Relaxed structures: Zn3In2Se6

In Zn3In2Se6, a fraction x of the Zn atoms was replaced by Mg. Every composition used one cell of 11 atoms with 3 of these sites, and the atoms and the lattice relaxed.

Zn3In2Se6 (R3), relaxed in PBEsol+D3 (SIESTA):
{"group": "R3", "cell": {"a": 6.852, "c": 19.485}, "sites": [["In", "3a", 0, 0, 0.5052], ["In", "3a", 0, 0, 0.8347], ["Se", "3a", 0, 0, 0.0562], ["Se", "3a", 0, 0, 0.372], ["Se", "3a", 0, 0, 0.7005], ["Se", "9b", 0.0514, 0.3819, 0.8763], ["Zn", "9b", 0.0009, 0.3084, 0]]}

MgZn2In2Se6 (P1), relaxed in r2SCAN (our DFT code):
11
Lattice="3.5903 2.0393 6.7135 -3.5061 2.0396 6.6691 0.0423 -4.1017 6.6982" pbc="T T T"
Se -0.112 -0.015 0.971
Mg -1.269 2.039 6.735
Se 0.078 -0.086 7.472
In 0.1 -0.015 10.092
Se -1.001 -2.227 10.863
Se -1.288 2.038 10.887
Se 2.538 0.175 10.962
Zn 2.481 -0.161 13.415
Zn -1.029 2.146 13.352
Se 0.103 0.057 14.175
In 0.127 0.01 16.817

MgZn2In2Se6 (P1), relaxed in PBEsol+D3 (SIESTA):
11
Lattice="3.5056 2.0162 6.5584 -3.4386 2.0067 6.5262 0.0253 -4.0065 6.5372" pbc="T T T"
Se -0.122 -0.035 1.093
Zn 2.404 0.153 6.503
Mg -1.277 1.99 6.59
Se 0.072 -0.092 7.309
In 0.087 0.017 9.907
Se -0.941 -2.269 10.579
Se -1.404 2.042 10.6
Se 2.548 0.306 10.696
Zn 2.43 -0.155 13.107
Se 0.081 0.089 13.786
In 0.099 0.054 16.407

Mg2ZnIn2Se6 (P1), relaxed in r2SCAN (our DFT code):
11
Lattice="3.5522 2.0878 6.7137 -3.6277 2.0881 6.7534 -0.0375 -4.1407 6.7229" pbc="T T T"
Se 0.096 0.026 0.971
Mg -1.165 -2.156 6.742
Se -0.078 0.09 7.52
In -0.09 0.016 10.14
Se 2.403 0.145 10.867
Se -1.177 -2.196 10.989
Se -1.434 2.072 10.966
Zn -1.414 -2.012 13.457
Mg -1.185 2.198 13.547
Se -0.088 -0.046 14.275
In -0.109 -0.008 16.918

Mg3In2Se6 (R3), relaxed in r2SCAN (our DFT code):
{"group": "R3", "cell": {"a": 7.281, "c": 20.309}, "sites": [["In", "3a", 0, 0, 0.1615], ["In", "3a", 0, 0, 0.4981], ["Mg", "9b", 0.003, 0.3183, 0.9979], ["Se", "3a", 0, 0, 0.2917], ["Se", "3a", 0, 0, 0.6272], ["Se", "3a", 0, 0, 0.9527], ["Se", "9b", 0.0176, 0.349, 0.4592]]}

Mg3In2Se6 (R3), relaxed in PBEsol+D3 (SIESTA):
{"group": "R3", "cell": {"a": 7.153, "c": 19.871}, "sites": [["In", "3a", 0, 0, 0.1617], ["In", "3a", 0, 0, 0.4954], ["Mg", "9b", 0.0007, 0.3137, 0.9984], ["Se", "3a", 0, 0, 0.2941], ["Se", "3a", 0, 0, 0.6267], ["Se", "3a", 0, 0, 0.9452], ["Se", "9b", 0.0364, 0.3696, 0.4615]]}
